Relaxed structures: P42/nmc ZrO2(101) on P63/mmc GaSe(0001)

1 cell of ZrO2(101) on 2 of GaSe(0001), with [010] along [11-20]; the film is strained by +4.5% and +2.9% in the plane and −3.3% along its normal. The learned potential PET-MAD placed the film on the substrate, for up to three pairs of terminations. DFT then relaxed up to 6 Å on each side of the interface, with the rest of the substrate held and the rest of the film rigid, and the same atoms of each slab alone.

The interface (12 Ga, 28 O, 12 Se and 14 Zr atoms), relaxed in r2SCAN+rVV10:
66
Lattice="3.7575 0 0 0 6.5082 0 0 0 56" pbc="T T F"
Se 3.757 2.173 7.024
Se 1.878 5.427 7.024
Ga 1.877 1.087 8.187
Ga 3.755 4.341 8.187
Ga 1.88 1.084 10.627
Ga 0.001 4.339 10.627
Se 0 2.169 11.789
Se 1.879 5.423 11.789
Se 1.879 1.085 15.048
Se 0 4.339 15.048
Ga 0 2.169 16.208
Ga 1.879 5.423 16.208
Ga 0 2.169 18.641
Ga 1.879 5.423 18.641
Se 1.879 1.085 19.801
Se 0 4.339 19.801
Se 0 2.169 23.06
Se 1.879 5.423 23.06
Ga 1.882 1.08 24.226
Ga 3.754 4.345 24.211
Ga 3.747 4.349 26.635
Ga 1.894 1.068 26.667
Se 0.019 2.184 27.759
Se 1.858 5.4 27.812
O 3.479 0.203 30.101
O 2.015 2.968 30.446
Zr 0.133 2.025 30.906
Zr 2.183 5.332 31.069
O 0.222 4.528 31.533
O 1.68 0.656 31.891
O 3.64 2.269 32.914
O 2.099 4.98 33.241
Zr 0.256 4.126 33.732
Zr 2.041 0.894 33.876
O 0.128 0.048 34.355
O 1.811 2.771 34.676
O 0.076 4.322 35.779
O 1.954 0.533 36.112
Zr 0.073 6.198 36.592
Zr 1.957 2.989 36.719
O 0.076 2.153 37.208
O 1.955 4.866 37.531
O 0.076 6.427 38.64
O 1.954 2.638 38.973
Zr 0.073 1.795 39.453
Zr 1.957 5.094 39.58
O 0.076 4.257 40.069
O 1.955 0.462 40.392
O 0.076 2.023 41.501
O 1.954 4.743 41.833
Zr 0.073 3.899 42.313
Zr 1.957 0.69 42.441
O 0.076 6.362 42.929
O 1.955 2.567 43.253
O 3.672 4.128 44.352
O 2.016 0.321 44.678
Zr 0.176 5.999 45.163
Zr 2.15 2.762 45.306
O 0.234 1.902 45.779
O 1.736 4.605 46.146
O 3.548 6.225 47.148
O 2.117 2.327 47.489
Zr 0.328 1.537 47.962
Zr 1.974 4.867 48.154
O 0.133 3.909 48.639
O 1.561 0.168 48.972

The strained slab of P42/nmc ZrO2(101) alone (28 O and 14 Zr atoms), relaxed in r2SCAN+rVV10:
42
Lattice="3.7575 0 0 0 6.5082 0 0 0 32" pbc="T T F"
O 3.433 0.207 6.568
O 2.015 2.967 6.896
Zr 0.117 2.012 7.373
Zr 2.195 5.333 7.561
O 0.232 4.537 8.028
O 1.659 0.652 8.377
O 3.623 2.27 9.38
O 2.105 4.983 9.732
Zr 0.261 4.119 10.212
Zr 2.04 0.888 10.357
O 0.128 0.052 10.842
O 1.802 2.765 11.157
O 0.073 4.318 12.262
O 1.951 0.529 12.595
Zr 0.07 6.194 13.075
Zr 1.954 2.985 13.202
O 0.073 2.149 13.691
O 1.952 4.862 14.014
O 0.073 6.423 15.123
O 1.951 2.634 15.455
Zr 0.07 1.791 15.935
Zr 1.954 5.09 16.063
O 0.073 4.253 16.551
O 1.952 0.458 16.875
O 0.073 2.019 17.984
O 1.951 4.739 18.316
Zr 0.07 3.895 18.796
Zr 1.954 0.686 18.924
O 0.073 6.358 19.412
O 1.952 2.563 19.736
O 3.669 4.124 20.835
O 2.014 0.317 21.161
Zr 0.173 5.995 21.646
Zr 2.147 2.758 21.789
O 0.232 1.898 22.262
O 1.733 4.601 22.629
O 3.545 6.221 23.631
O 2.114 2.323 23.972
Zr 0.325 1.533 24.445
Zr 1.972 4.863 24.637
O 0.13 3.905 25.122
O 1.558 0.164 25.454
